Relaxed structures from a DFT study of interstitial O next to interstitial O in HfO2 (P21/c)

They can include metastable forms, forms that only their symmetry keeps from distorting, and reference structures, such as a clean host or a free molecule. Many lattices were held, and may come from another functional. Learned potentials proposed many of the starting structures, and made any amorphous part.

A supercell with the defect (48 Hf and 98 O atoms, charge -2), relaxed in r2SCAN:
146
Lattice="-4.2489 10.3633 -5.2169 4.2489 10.3633 5.2169 11.0918 -5.1816 -5.2374" pbc="T T T"
Hf 7.723 5.398 -8.889
O 6.117 6.522 -7.914
O 6.608 3.851 -7.703
O 6.666 9.051 -7.737
O 8.487 0.893 -7.061
O 8.46 5.979 -6.961
O 3.346 6.081 -7.029
O 8.476 11.22 -7.034
Hf 5.094 10.137 -6.762
Hf 5.066 4.986 -6.741
Hf 7.323 7.547 -6.356
Hf 7.304 2.378 -6.324
Hf 2.152 7.591 -6.305
O -1.107 8.536 -6.104
O 9.048 8.624 -6.085
O 8.989 -1.682 -6.037
O 3.882 3.501 -6.034
O 9.01 3.46 -5.985
O 3.898 8.652 -6.022
O 5.752 1.256 -5.376
O 10.85 1.284 -5.365
O 10.854 6.437 -5.351
O 5.737 11.62 -5.354
O 10.847 11.608 -5.352
O 0.902 11.655 -5.367
O 10.679 -3.898 -5.343
O 0.632 6.414 -5.328
O 5.737 6.439 -5.328
O 6.198 3.916 -5.095
O 1.134 9.102 -5.082
O 6.231 9.091 -5.138
O -1.11 11.031 -5.136
O 8.035 12.07 -4.462
O 8.059 1.707 -4.438
O 2.943 6.881 -4.41
O 8.045 6.913 -4.431
O 3.048 12.088 -4.397
Hf 4.629 2.784 -4.15
Hf 9.771 7.986 -4.164
Hf 9.805 -2.374 -4.148
Hf 9.767 2.804 -4.142
Hf -0.459 8.009 -4.149
Hf 4.658 7.974 -4.148
Hf -0.594 13.09 -4.115
Hf 4.692 13.201 -4.134
Hf 9.732 13.168 -4.139
O -2.573 12.527 -3.982
Hf 6.884 0.208 -3.714
Hf 12.011 0.215 -3.731
Hf 1.756 5.379 -3.694
Hf 6.865 5.4 -3.704
Hf 11.988 5.403 -3.715
Hf 1.795 10.601 -3.732
Hf 6.87 10.572 -3.739
Hf 11.985 10.592 -3.731
Hf 6.868 15.799 -3.704
O 8.594 9.485 -3.457
O 8.591 -0.882 -3.418
O 3.451 4.256 -3.386
O 8.576 4.306 -3.412
O 3.496 9.488 -3.422
O 3.475 14.686 -3.421
O 8.561 14.683 -3.424
O -1.732 9.345 -3.288
O 5.37 1.349 -2.774
O 10.429 1.333 -2.75
O 10.418 11.697 -2.754
O 0.195 6.51 -2.739
O 5.289 6.507 -2.718
O 10.41 6.528 -2.748
O 0.178 11.655 -2.734
O 5.322 11.699 -2.736
O 5.276 16.903 -2.724
O 5.788 -1.303 -2.502
O 0.664 3.806 -2.489
O 5.789 3.866 -2.494
O 10.898 3.857 -2.526
O 0.686 9.027 -2.503
O 5.802 9.025 -2.519
O 10.898 9.036 -2.515
O 0.67 14.175 -2.496
O 5.786 14.242 -2.514
O 2.714 1.274 -2.231
O 7.653 11.266 -1.909
O 7.674 0.906 -1.841
O 2.494 6.029 -1.789
O 12.703 6.049 -1.819
O 7.625 6.073 -1.822
O 2.514 11.241 -1.814
O 2.465 16.371 -1.796
Hf 4.164 -0.094 -1.555
Hf 9.331 10.151 -1.552
Hf 4.214 4.928 -1.492
Hf -0.885 4.967 -1.53
Hf 9.358 4.996 -1.54
Hf -0.889 10.111 -1.512
Hf 4.226 10.143 -1.54
Hf -0.874 15.344 -1.532
Hf 4.204 15.334 -1.523
Hf 6.517 2.414 -1.112
Hf 11.543 2.371 -1.123
Hf 1.328 7.558 -1.101
Hf 6.427 7.553 -1.091
Hf 11.554 7.574 -1.092
Hf 1.325 12.732 -1.096
Hf 6.445 12.735 -1.145
Hf 1.347 17.945 -1.091
Hf 1.334 2.293 -1.014
O 8.202 3.514 -0.792
O 13.231 3.458 -0.843
O 3.044 8.65 -0.82
O 8.132 8.672 -0.809
O 3.048 13.816 -0.803
O 3.007 3.447 -0.743
O 1.79 0.297 -0.283
O 4.852 6.442 -0.118
O 9.968 6.46 -0.123
O 4.864 11.633 -0.127
O 5.346 3.931 0.107
O 0.204 3.984 0.074
O 10.509 3.952 0.09
O 0.248 9.111 0.11
O 5.35 9.107 0.081
O 10.45 9.111 0.099
O 0.256 14.281 0.114
O 5.363 14.269 0.112
O 0.129 19.411 0.139
O 7.272 11.977 0.57
O 2.057 6.947 0.81
O 7.169 6.895 0.798
O 12.278 6.939 0.802
O 2.075 12.08 0.808
O 2.08 17.254 0.78
Hf 3.797 8.005 1.087
Hf 8.877 8.015 1.097
Hf 3.794 13.168 1.101
Hf 5.979 5.373 1.511
Hf 6.011 10.64 1.476
O 2.717 4.458 1.758
O 2.611 9.5 1.801
O 7.681 9.485 1.81
O 2.608 14.672 1.795
O 4.45 6.546 2.498
O 4.431 11.662 2.515
O 4.941 9.055 2.721
Hf 3.346 10.142 3.717
